Relaxed structures from a DFT study of Ag at the Σ7 (321)[-111] symmetric tilt grain boundary in bcc Mo

They can include metastable forms and reference structures, such as a clean host or a free molecule. Learned potentials proposed many of the starting structures, and made any amorphous part.

A periodic cell (AgMo149), relaxed in r2SCAN with the first 20 atoms held:
150
Lattice="7.2764 6.8065 0 -6.3669 6.8065 0 0 0 25.7458" pbc="T T T"
Mo -0.894 1.156 0.536
Mo -4.533 7.961 0.536
Mo -1.804 7.962 0.536
Mo 0.925 7.962 0.536
Mo 3.654 7.962 0.536
Mo -1.869 3.673 0.943
Mo 0.859 3.672 0.943
Mo 3.588 3.673 0.943
Mo -0.05 10.479 0.943
Mo 2.678 10.479 0.943
Mo 0.036 1.312 23.963
Mo -3.602 8.119 23.963
Mo -0.873 8.119 23.963
Mo 1.855 8.119 23.963
Mo 4.584 8.119 23.963
Mo -2.767 5.698 24.999
Mo -0.039 5.698 24.999
Mo 2.69 5.698 24.999
Mo 5.419 5.698 24.999
Mo 1.78 12.504 24.999
Mo -5.472 6.01 2.042
Mo -2.743 6.01 2.046
Mo -0.012 6.009 2.041
Mo 2.716 6.009 2.043
Mo 5.445 6.011 2.042
Mo -0.017 1.706 2.893
Mo -3.659 8.514 2.897
Mo -0.927 8.512 2.893
Mo 1.802 8.514 2.893
Mo 4.532 8.513 2.894
Mo -3.644 4.095 3.636
Mo -0.915 4.091 3.635
Mo 1.814 4.096 3.639
Mo -1.822 10.902 3.633
Mo 0.905 10.901 3.636
Mo -4.572 6.54 4.542
Mo -1.843 6.535 4.532
Mo 0.884 6.536 4.531
Mo 3.617 6.537 4.535
Mo 6.345 6.541 4.536
Mo -1.837 2.179 5.376
Mo 0.889 2.178 5.381
Mo -2.748 8.984 5.367
Mo -0.024 8.984 5.372
Mo 2.712 8.982 5.367
Mo -2.743 4.599 6.191
Mo -0.013 4.603 6.193
Mo 2.718 4.599 6.181
Mo -0.917 11.407 6.186
Mo 1.81 11.406 6.186
Mo -3.653 7.047 7.047
Mo -0.922 7.043 7.04
Mo 1.807 7.047 7.039
Mo 4.534 7.043 7.044
Mo -0.014 0.242 7.056
Mo -0.928 2.666 7.922
Mo 1.807 2.675 7.912
Mo -1.84 9.478 7.91
Mo 0.904 9.473 7.897
Mo 3.624 9.475 7.922
Mo -4.561 5.081 8.696
Mo -1.836 5.081 8.684
Mo 0.896 5.076 8.684
Mo 3.624 5.083 8.68
Mo -0.001 11.892 8.684
Mo -2.733 7.544 9.545
Mo -0.005 7.564 9.541
Mo 5.449 7.543 9.565
Mo -5.439 7.602 9.593
Mo 2.719 7.555 9.56
Mo -2.72 3.118 10.545
Mo -0.806 9.91 10.484
Mo -0.069 3.147 10.56
Mo 1.83 9.928 10.551
Ag 2.817 3.143 10.824
Mo -3.688 5.542 11.074
Mo 4.487 5.506 11.07
Mo -0.974 5.566 11.07
Mo 1.733 5.613 11.061
Mo 0.852 12.348 11.071
Mo -0.902 1.105 12.131
Mo -1.806 7.927 12.105
Mo 0.942 7.926 12.14
Mo 3.676 7.924 12.126
Mo -4.58 7.848 12.22
Mo -2.747 5.605 13.393
Mo -0.028 5.591 13.386
Mo 2.698 5.618 13.386
Mo 5.436 5.618 13.394
Mo 1.797 12.378 13.391
Mo 2.768 9.898 13.846
Mo -1.788 3.103 13.854
Mo 0.933 3.091 13.868
Mo -2.702 9.913 13.869
Mo 0.014 9.913 13.851
Mo -4.537 7.555 14.936
Mo -1.817 7.572 14.909
Mo 0.909 7.576 14.914
Mo 3.641 7.57 14.914
Mo 6.376 7.565 14.914
Mo -3.63 5.083 15.769
Mo -0.901 5.089 15.764
Mo 1.823 5.091 15.767
Mo 4.55 5.089 15.762
Mo 0.914 11.887 15.773
Mo 0.001 2.696 16.516
Mo 2.729 2.7 16.519
Mo -0.913 9.504 16.516
Mo 1.815 9.504 16.516
Mo 4.549 9.501 16.516
Mo -5.438 7.07 17.414
Mo -2.708 7.072 17.415
Mo 0.015 7.073 17.412
Mo 2.744 7.071 17.41
Mo 5.473 7.072 17.41
Mo -1.802 4.633 18.249
Mo 0.924 4.633 18.248
Mo 3.653 4.635 18.248
Mo 0.014 11.439 18.248
Mo 2.744 11.439 18.25
Mo -0.903 2.217 19.068
Mo 1.826 2.217 19.067
Mo -1.813 9.023 19.067
Mo 0.916 9.023 19.066
Mo 3.644 9.023 19.067
Mo -3.627 6.582 19.926
Mo -0.898 6.583 19.924
Mo 1.829 6.584 19.924
Mo 4.558 6.584 19.924
Mo 0.92 13.39 19.925
Mo -2.716 4.159 20.794
Mo 0.012 4.159 20.796
Mo 2.74 4.16 20.794
Mo -0.898 10.966 20.794
Mo 1.831 10.966 20.794
Mo 0.914 1.75 21.574
Mo -2.724 8.557 21.574
Mo 0.005 8.557 21.574
Mo 2.733 8.557 21.573
Mo 5.462 8.557 21.573
Mo -4.549 6.093 22.439
Mo -1.82 6.092 22.439
Mo 0.908 6.093 22.439
Mo 3.637 6.093 22.438
Mo 6.366 6.093 22.438
Mo -0.916 3.721 23.409
Mo 1.812 3.721 23.409
Mo -1.826 10.527 23.409
Mo 0.902 10.528 23.408
Mo 3.631 10.528 23.409

A slab (AgMo149), relaxed in r2SCAN with the first 20 atoms held:
150
Lattice="7.2764 6.8065 0 -6.3669 6.8065 0 0 0 37.22" pbc="T T F"
Mo 0.014 1.483 17.141
Mo -3.624 8.29 17.141
Mo -0.895 8.29 17.141
Mo 1.833 8.29 17.141
Mo 4.562 8.29 17.141
Mo -2.746 5.765 18.059
Mo -0.018 5.765 18.059
Mo 2.711 5.765 18.059
Mo 5.44 5.765 18.059
Mo 1.801 12.571 18.059
Mo -0.871 1.008 19.441
Mo -4.51 7.814 19.441
Mo -1.781 7.814 19.441
Mo 0.948 7.814 19.441
Mo 3.676 7.814 19.441
Mo -1.858 3.556 19.504
Mo 0.871 3.555 19.504
Mo 3.599 3.556 19.504
Mo -0.039 10.362 19.504
Mo 2.69 10.362 19.504
Mo -2.734 5.776 6.503
Mo -0.006 5.776 6.503
Mo 2.723 5.776 6.503
Mo 5.452 5.776 6.503
Mo 1.814 12.582 6.503
Mo -1.852 3.376 7.245
Mo 0.877 3.376 7.245
Mo 3.605 3.376 7.245
Mo -0.033 10.183 7.245
Mo 2.696 10.183 7.245
Mo -4.536 7.758 7.955
Mo -1.807 7.758 7.955
Mo 0.921 7.758 7.955
Mo 3.65 7.758 7.955
Mo 6.379 7.758 7.955
Mo -3.6 5.329 8.82
Mo -0.871 5.329 8.82
Mo 1.858 5.329 8.82
Mo 4.586 5.329 8.82
Mo 0.948 12.136 8.82
Mo -2.686 2.898 9.653
Mo 0.042 2.898 9.653
Mo 2.771 2.898 9.653
Mo -0.867 9.705 9.653
Mo 1.861 9.705 9.653
Mo -5.423 7.271 10.501
Mo -2.694 7.271 10.501
Mo 0.035 7.271 10.501
Mo 2.763 7.271 10.501
Mo 5.492 7.271 10.501
Mo -1.806 4.832 11.369
Mo 0.923 4.832 11.369
Mo 3.651 4.832 11.369
Mo 0.013 11.639 11.369
Mo 2.742 11.639 11.369
Mo -0.898 2.403 12.2
Mo 1.831 2.403 12.2
Mo -1.807 9.209 12.2
Mo 0.921 9.209 12.2
Mo 3.65 9.209 12.2
Mo -3.629 6.78 13.039
Mo -0.901 6.78 13.039
Mo 1.828 6.78 13.039
Mo 4.557 6.78 13.039
Mo 0.919 13.587 13.039
Mo -2.713 4.348 13.892
Mo 0.015 4.348 13.892
Mo 2.744 4.348 13.892
Mo -0.894 11.154 13.892
Mo 1.834 11.154 13.892
Mo 0.921 1.928 14.705
Mo -2.718 8.734 14.705
Mo 0.011 8.735 14.705
Mo 2.74 8.735 14.705
Mo 5.469 8.735 14.705
Mo -4.546 6.285 15.543
Mo -1.817 6.285 15.543
Mo 0.912 6.285 15.543
Mo 3.641 6.285 15.543
Mo 6.369 6.285 15.543
Mo -0.894 3.864 16.473
Mo 1.834 3.864 16.474
Mo -1.804 10.671 16.474
Mo 0.925 10.671 16.474
Mo 3.653 10.671 16.474
Mo -2.744 5.809 20.864
Mo -0.023 5.81 20.868
Mo 2.707 5.811 20.868
Mo 5.437 5.812 20.866
Mo 1.799 12.621 20.873
Mo 0.006 1.534 21.751
Mo -3.632 8.341 21.752
Mo -0.906 8.338 21.754
Mo 1.822 8.339 21.753
Mo 4.552 8.34 21.75
Mo -3.63 3.908 22.44
Mo -0.898 3.908 22.445
Mo 1.832 3.906 22.44
Mo -1.81 10.714 22.441
Mo 0.918 10.713 22.441
Mo -4.56 6.332 23.355
Mo -1.838 6.335 23.37
Mo 0.896 6.337 23.368
Mo 3.624 6.334 23.365
Mo 6.352 6.336 23.363
Mo -1.83 1.974 24.184
Mo 0.903 1.963 24.197
Mo -2.739 8.776 24.202
Mo -0.012 8.78 24.192
Mo 2.721 8.779 24.188
Mo -2.733 4.395 25.009
Mo -0.005 4.388 25.003
Mo 2.724 4.387 25.004
Mo -0.915 11.188 25.009
Mo 1.815 11.202 25.01
Mo -0.003 0.015 25.851
Mo -3.639 6.82 25.883
Mo -0.91 6.821 25.869
Mo 1.808 6.824 25.864
Mo 4.544 6.819 25.852
Mo -0.898 2.467 26.719
Mo 1.828 2.465 26.73
Mo -1.806 9.257 26.729
Mo 0.927 9.264 26.718
Mo 3.658 9.266 26.713
Mo -4.524 4.88 27.576
Mo -1.789 4.889 27.573
Mo 0.943 4.886 27.563
Mo 3.659 4.877 27.559
Mo 0.018 11.678 27.564
Mo -5.465 7.311 28.396
Mo -2.729 7.321 28.389
Mo -0.005 7.328 28.434
Mo 2.752 7.316 28.381
Mo 5.473 7.315 28.386
Mo -0.881 9.775 29.229
Mo -2.741 2.941 29.273
Mo 2.727 2.904 29.255
Mo -0.025 2.96 29.259
Mo 1.831 9.748 29.272
Mo -0.919 5.321 29.95
Mo -3.666 5.395 29.97
Mo 1.768 5.371 29.977
Mo 4.483 5.365 29.972
Mo 0.862 12.165 29.966
Mo 3.614 7.748 30.705
Mo -4.749 7.775 30.706
Mo 1 7.759 30.719
Mo 6.328 7.755 30.722
Ag -1.935 7.803 31.052

A slab (AgMo150), relaxed in r2SCAN with the first 20 atoms held:
151
Lattice="7.2764 6.8065 0 -6.3669 6.8065 0 0 0 37.22" pbc="T T F"
Mo 0.014 1.483 17.141
Mo -3.624 8.29 17.141
Mo -0.895 8.29 17.141
Mo 1.833 8.29 17.141
Mo 4.562 8.29 17.141
Mo -2.746 5.765 18.059
Mo -0.018 5.765 18.059
Mo 2.711 5.765 18.059
Mo 5.44 5.765 18.059
Mo 1.801 12.571 18.059
Mo -0.871 1.008 19.441
Mo -4.51 7.814 19.441
Mo -1.781 7.814 19.441
Mo 0.948 7.814 19.441
Mo 3.676 7.814 19.441
Mo -1.858 3.556 19.504
Mo 0.871 3.555 19.504
Mo 3.599 3.556 19.504
Mo -0.039 10.362 19.504
Mo 2.69 10.362 19.504
Ag -3.736 8.237 5.448
Mo -2.724 5.736 6.491
Mo -0.018 5.758 6.49
Mo 2.724 5.768 6.5
Mo 5.475 5.784 6.511
Mo 1.832 12.619 6.477
Mo -1.843 3.351 7.249
Mo 0.878 3.37 7.217
Mo 3.62 3.416 7.241
Mo -0.023 10.196 7.241
Mo 2.691 10.19 7.247
Mo -1.795 7.753 7.917
Mo 0.919 7.76 7.947
Mo -4.557 7.74 8.001
Mo 3.641 7.755 7.955
Mo 6.368 7.752 7.972
Mo -3.602 5.323 8.821
Mo -0.868 5.322 8.818
Mo 1.853 5.33 8.813
Mo 4.588 5.337 8.832
Mo 0.94 12.128 8.83
Mo -2.689 2.898 9.659
Mo 0.038 2.9 9.662
Mo 2.767 2.897 9.653
Mo -0.871 9.701 9.651
Mo 1.859 9.705 9.653
Mo -5.431 7.264 10.518
Mo -2.691 7.27 10.499
Mo 0.026 7.272 10.491
Mo 2.755 7.272 10.498
Mo 5.485 7.27 10.503
Mo -1.808 4.834 11.371
Mo 0.919 4.832 11.369
Mo 3.648 4.831 11.366
Mo 0.012 11.635 11.367
Mo 2.742 11.638 11.372
Mo -0.9 2.403 12.201
Mo 1.831 2.401 12.199
Mo -1.808 9.208 12.198
Mo 0.92 9.208 12.199
Mo 3.647 9.207 12.201
Mo -3.63 6.78 13.04
Mo -0.902 6.779 13.039
Mo 1.825 6.779 13.037
Mo 4.554 6.779 13.04
Mo 0.916 13.587 13.04
Mo -2.714 4.347 13.893
Mo 0.015 4.347 13.892
Mo 2.742 4.348 13.893
Mo -0.897 11.153 13.894
Mo 1.833 11.153 13.893
Mo 0.92 1.928 14.706
Mo -2.719 8.733 14.704
Mo 0.01 8.734 14.704
Mo 2.738 8.734 14.706
Mo 5.467 8.734 14.707
Mo -4.547 6.285 15.544
Mo -1.817 6.285 15.543
Mo 0.911 6.285 15.543
Mo 3.639 6.285 15.543
Mo 6.368 6.284 15.544
Mo -0.895 3.864 16.474
Mo 1.833 3.864 16.474
Mo -1.804 10.67 16.473
Mo 0.924 10.67 16.475
Mo 3.652 10.67 16.474
Mo -2.749 5.811 20.866
Mo -0.02 5.81 20.866
Mo 2.709 5.811 20.867
Mo 5.437 5.81 20.866
Mo 1.799 12.617 20.866
Mo 0.005 1.532 21.752
Mo -3.633 8.338 21.752
Mo -0.904 8.338 21.752
Mo 1.825 8.338 21.752
Mo 4.553 8.338 21.752
Mo -3.628 3.907 22.44
Mo -0.899 3.907 22.44
Mo 1.829 3.907 22.44
Mo -1.809 10.714 22.44
Mo 0.92 10.714 22.439
Mo -4.561 6.333 23.366
Mo -1.832 6.333 23.366
Mo 0.896 6.333 23.366
Mo 3.625 6.333 23.366
Mo 6.353 6.333 23.366
Mo -1.83 1.972 24.19
Mo 0.899 1.972 24.19
Mo -2.739 8.779 24.19
Mo -0.011 8.779 24.19
Mo 2.718 8.778 24.19
Mo -2.733 4.387 25.005
Mo -0.004 4.387 25.005
Mo 2.724 4.387 25.005
Mo -0.914 11.193 25.005
Mo 1.815 11.193 25.005
Mo -0.006 0.013 25.859
Mo -3.645 6.819 25.859
Mo -0.916 6.819 25.859
Mo 1.813 6.819 25.859
Mo 4.541 6.819 25.859
Mo -0.895 2.455 26.721
Mo 1.834 2.455 26.721
Mo -1.804 9.262 26.721
Mo 0.925 9.262 26.721
Mo 3.653 9.262 26.721
Mo -4.524 4.88 27.568
Mo -1.795 4.88 27.568
Mo 0.934 4.88 27.568
Mo 3.662 4.88 27.568
Mo 0.024 11.687 27.568
Mo -5.439 7.316 28.402
Mo -2.711 7.316 28.402
Mo 0.018 7.316 28.402
Mo 2.747 7.316 28.402
Mo 5.475 7.316 28.402
Mo -2.734 2.935 29.27
Mo -0.005 2.936 29.27
Mo 2.723 2.936 29.27
Mo -0.915 9.742 29.27
Mo 1.814 9.742 29.27
Mo -3.694 5.361 29.974
Mo -0.966 5.361 29.974
Mo 1.763 5.361 29.974
Mo 4.492 5.361 29.974
Mo 0.854 12.167 29.974
Mo -4.575 7.759 30.718
Mo -1.847 7.759 30.718
Mo 0.882 7.759 30.718
Mo 3.611 7.759 30.718
Mo 6.339 7.759 30.718

A slab (AgMo150), relaxed in r2SCAN with the first 20 atoms held:
151
Lattice="7.2764 6.8065 0 -6.3669 6.8065 0 0 0 37.22" pbc="T T F"
Mo 0.014 1.483 17.141
Mo -3.624 8.29 17.141
Mo -0.895 8.29 17.141
Mo 1.833 8.29 17.141
Mo 4.562 8.29 17.141
Mo -2.746 5.765 18.059
Mo -0.018 5.765 18.059
Mo 2.711 5.765 18.059
Mo 5.44 5.765 18.059
Mo 1.801 12.571 18.059
Mo -0.871 1.008 19.441
Mo -4.51 7.814 19.441
Mo -1.781 7.814 19.441
Mo 0.948 7.814 19.441
Mo 3.676 7.814 19.441
Mo -1.858 3.556 19.504
Mo 0.871 3.555 19.504
Mo 3.599 3.556 19.504
Mo -0.039 10.362 19.504
Mo 2.69 10.362 19.504
Mo -2.734 5.775 6.503
Mo -0.005 5.775 6.503
Mo 2.723 5.775 6.503
Mo 5.452 5.775 6.503
Mo 1.814 12.581 6.503
Mo -1.852 3.375 7.245
Mo 0.876 3.375 7.245
Mo 3.605 3.375 7.245
Mo -0.033 10.182 7.245
Mo 2.696 10.182 7.245
Mo -4.536 7.758 7.954
Mo -1.808 7.758 7.954
Mo 0.921 7.758 7.954
Mo 3.65 7.758 7.954
Mo 6.378 7.758 7.954
Mo -3.6 5.329 8.82
Mo -0.871 5.329 8.82
Mo 1.857 5.329 8.82
Mo 4.586 5.329 8.82
Mo 0.948 12.135 8.82
Mo -2.687 2.898 9.653
Mo 0.042 2.898 9.653
Mo 2.771 2.898 9.653
Mo -0.868 9.704 9.653
Mo 1.861 9.704 9.653
Mo -5.423 7.271 10.5
Mo -2.695 7.271 10.5
Mo 0.034 7.271 10.5
Mo 2.763 7.271 10.5
Mo 5.491 7.271 10.5
Mo -1.807 4.832 11.369
Mo 0.922 4.832 11.369
Mo 3.651 4.832 11.369
Mo 0.013 11.638 11.369
Mo 2.741 11.638 11.369
Mo -0.898 2.402 12.2
Mo 1.83 2.402 12.2
Mo -1.808 9.209 12.2
Mo 0.921 9.209 12.2
Mo 3.65 9.209 12.2
Mo -3.63 6.78 13.039
Mo -0.901 6.78 13.039
Mo 1.827 6.78 13.039
Mo 4.556 6.78 13.039
Mo 0.918 13.586 13.039
Mo -2.714 4.348 13.891
Mo 0.015 4.348 13.892
Mo 2.744 4.348 13.892
Mo -0.895 11.154 13.891
Mo 1.834 11.154 13.891
Mo 0.92 1.928 14.705
Mo -2.718 8.734 14.705
Mo 0.011 8.734 14.705
Mo 2.739 8.734 14.705
Mo 5.468 8.734 14.705
Mo -4.545 6.285 15.542
Mo -1.817 6.285 15.542
Mo 0.912 6.285 15.542
Mo 3.64 6.285 15.542
Mo 6.369 6.285 15.542
Mo -0.895 3.864 16.473
Mo 1.834 3.864 16.473
Mo -1.804 10.671 16.473
Mo 0.924 10.671 16.473
Mo 3.653 10.671 16.473
Mo -2.748 5.81 20.865
Mo -0.02 5.81 20.866
Mo 2.709 5.811 20.867
Mo 5.437 5.811 20.867
Mo 1.799 12.618 20.867
Mo 0.005 1.532 21.751
Mo -3.633 8.339 21.752
Mo -0.905 8.339 21.751
Mo 1.824 8.338 21.751
Mo 4.553 8.338 21.752
Mo -3.628 3.907 22.438
Mo -0.899 3.907 22.439
Mo 1.83 3.907 22.44
Mo -1.808 10.714 22.439
Mo 0.919 10.713 22.439
Mo -4.561 6.333 23.364
Mo -1.833 6.334 23.366
Mo 0.896 6.333 23.366
Mo 3.625 6.332 23.366
Mo 6.354 6.333 23.365
Mo -1.829 1.971 24.189
Mo 0.9 1.973 24.191
Mo -2.737 8.779 24.192
Mo -0.01 8.779 24.191
Mo 2.717 8.778 24.19
Mo -2.731 4.388 25.008
Mo 0 4.387 25.004
Mo 2.727 4.388 25.005
Mo -0.913 11.194 25.007
Mo 1.815 11.196 25.006
Mo -0.003 0.014 25.861
Mo -3.642 6.824 25.863
Mo -0.914 6.82 25.858
Mo 1.812 6.819 25.858
Mo 4.542 6.82 25.858
Mo -0.894 2.456 26.721
Mo 1.836 2.46 26.723
Mo -1.804 9.264 26.725
Mo 0.923 9.264 26.721
Mo 3.653 9.259 26.717
Mo -1.804 4.874 27.534
Mo -4.523 4.885 27.563
Mo 0.938 4.877 27.57
Mo 3.655 4.883 27.574
Mo 0.021 11.694 27.567
Mo -5.435 7.324 28.404
Mo -2.71 7.323 28.4
Mo 0.021 7.314 28.4
Mo 2.748 7.314 28.397
Mo 5.475 7.315 28.403
Mo -2.735 2.93 29.259
Mo -0.004 2.926 29.273
Mo 2.739 2.93 29.281
Mo -0.914 9.742 29.282
Mo 1.825 9.773 29.25
Mo -0.98 5.34 29.954
Mo -3.685 5.374 29.971
Mo 1.759 5.351 30.015
Mo 4.487 5.362 29.979
Mo 0.856 12.176 29.979
Mo 6.339 7.746 30.718
Mo -4.548 7.754 30.73
Mo 0.908 7.784 30.704
Mo 3.597 7.768 30.715
Mo -1.839 7.732 30.759
Ag -0.04 5.885 32.478

A slab (AgMo149), relaxed in r2SCAN with the first 20 atoms held:
150
Lattice="7.2764 6.8065 0 -6.3669 6.8065 0 0 0 37.22" pbc="T T F"
Mo 0.014 1.483 17.141
Mo -3.624 8.29 17.141
Mo -0.895 8.29 17.141
Mo 1.833 8.29 17.141
Mo 4.562 8.29 17.141
Mo -2.746 5.765 18.059
Mo -0.018 5.765 18.059
Mo 2.711 5.765 18.059
Mo 5.44 5.765 18.059
Mo 1.801 12.571 18.059
Mo -0.871 1.008 19.441
Mo -4.51 7.814 19.441
Mo -1.781 7.814 19.441
Mo 0.948 7.814 19.441
Mo 3.676 7.814 19.441
Mo -1.858 3.556 19.504
Mo 0.871 3.555 19.504
Mo 3.599 3.556 19.504
Mo -0.039 10.362 19.504
Mo 2.69 10.362 19.504
Mo -2.704 5.781 6.524
Mo 0.004 5.82 6.506
Mo 5.432 5.752 6.533
Mo 2.643 5.924 6.502
Mo 1.812 12.606 6.524
Ag -2.786 10.086 6.883
Mo -1.848 3.378 7.242
Mo 0.775 3.398 7.248
Mo 2.686 10.195 7.228
Mo 0.057 10.175 7.277
Mo 3.623 7.78 7.949
Mo 6.362 7.751 7.949
Mo -1.787 7.715 7.998
Mo -4.54 7.783 7.976
Mo 0.913 7.774 7.981
Mo -3.601 5.333 8.826
Mo -0.875 5.337 8.845
Mo 1.875 5.313 8.799
Mo 4.589 5.325 8.813
Mo 0.954 12.142 8.826
Mo 0.032 2.904 9.649
Mo -0.885 9.715 9.645
Mo -2.692 2.902 9.657
Mo 2.776 2.895 9.669
Mo 1.869 9.711 9.677
Mo -5.434 7.275 10.498
Mo -2.692 7.277 10.506
Mo 0.039 7.265 10.521
Mo 2.765 7.271 10.507
Mo 5.485 7.268 10.497
Mo -1.809 4.838 11.373
Mo 0.92 4.838 11.368
Mo 3.644 4.832 11.366
Mo 0.009 11.641 11.37
Mo 2.74 11.641 11.373
Mo -0.897 2.408 12.199
Mo 1.834 2.408 12.185
Mo -1.806 9.212 12.203
Mo 0.917 9.211 12.197
Mo 3.657 9.207 12.205
Mo -3.631 6.787 13.037
Mo -0.9 6.781 13.044
Mo 1.831 6.78 13.046
Mo 4.554 6.777 13.037
Mo 0.916 13.595 13.036
Mo -2.716 4.349 13.894
Mo 0.017 4.343 13.89
Mo 2.742 4.348 13.887
Mo -0.895 11.156 13.889
Mo 1.835 11.154 13.892
Mo 0.917 1.927 14.713
Mo -2.723 8.736 14.7
Mo 0.011 8.736 14.705
Mo 2.739 8.734 14.706
Mo 5.467 8.734 14.707
Mo -4.547 6.284 15.542
Mo -1.817 6.285 15.542
Mo 0.911 6.285 15.544
Mo 3.64 6.283 15.544
Mo 6.369 6.284 15.542
Mo -0.896 3.865 16.475
Mo 1.833 3.864 16.476
Mo -1.806 10.67 16.473
Mo 0.923 10.671 16.473
Mo 3.653 10.67 16.475
Mo -2.748 5.812 20.866
Mo -0.019 5.812 20.867
Mo 2.711 5.811 20.866
Mo 5.439 5.811 20.865
Mo 1.8 12.616 20.866
Mo 0.006 1.533 21.751
Mo -3.632 8.339 21.752
Mo -0.903 8.339 21.751
Mo 1.826 8.339 21.752
Mo 4.555 8.339 21.752
Mo -3.627 3.908 22.439
Mo -0.898 3.908 22.439
Mo 1.83 3.908 22.439
Mo -1.807 10.715 22.439
Mo 0.921 10.714 22.44
Mo -4.56 6.334 23.366
Mo -1.832 6.334 23.366
Mo 0.897 6.334 23.366
Mo 3.626 6.334 23.366
Mo 6.355 6.334 23.366
Mo -1.828 1.973 24.19
Mo 0.9 1.974 24.19
Mo -2.738 8.78 24.189
Mo -0.009 8.78 24.19
Mo 2.719 8.78 24.19
Mo -2.732 4.388 25.005
Mo -0.003 4.388 25.005
Mo 2.726 4.388 25.005
Mo -0.912 11.194 25.005
Mo 1.816 11.195 25.005
Mo -0.005 0.014 25.859
Mo -3.643 6.821 25.859
Mo -0.915 6.821 25.859
Mo 1.814 6.821 25.859
Mo 4.543 6.821 25.859
Mo -0.893 2.457 26.721
Mo 1.836 2.457 26.721
Mo -1.803 9.263 26.721
Mo 0.926 9.263 26.721
Mo 3.655 9.263 26.721
Mo -4.522 4.882 27.567
Mo -1.793 4.882 27.567
Mo 0.935 4.882 27.567
Mo 3.664 4.882 27.567
Mo 0.026 11.688 27.567
Mo -5.438 7.318 28.402
Mo -2.709 7.317 28.402
Mo 0.02 7.318 28.402
Mo 2.748 7.317 28.402
Mo 5.477 7.318 28.402
Mo -2.732 2.937 29.27
Mo -0.004 2.937 29.269
Mo 2.725 2.937 29.27
Mo -0.913 9.744 29.269
Mo 1.815 9.744 29.27
Mo -3.692 5.362 29.974
Mo -0.964 5.363 29.974
Mo 1.765 5.362 29.974
Mo 4.494 5.362 29.974
Mo 0.855 12.169 29.974
Mo -4.573 7.761 30.718
Mo -1.845 7.761 30.718
Mo 0.884 7.761 30.718
Mo 3.613 7.761 30.718
Mo 6.341 7.761 30.718
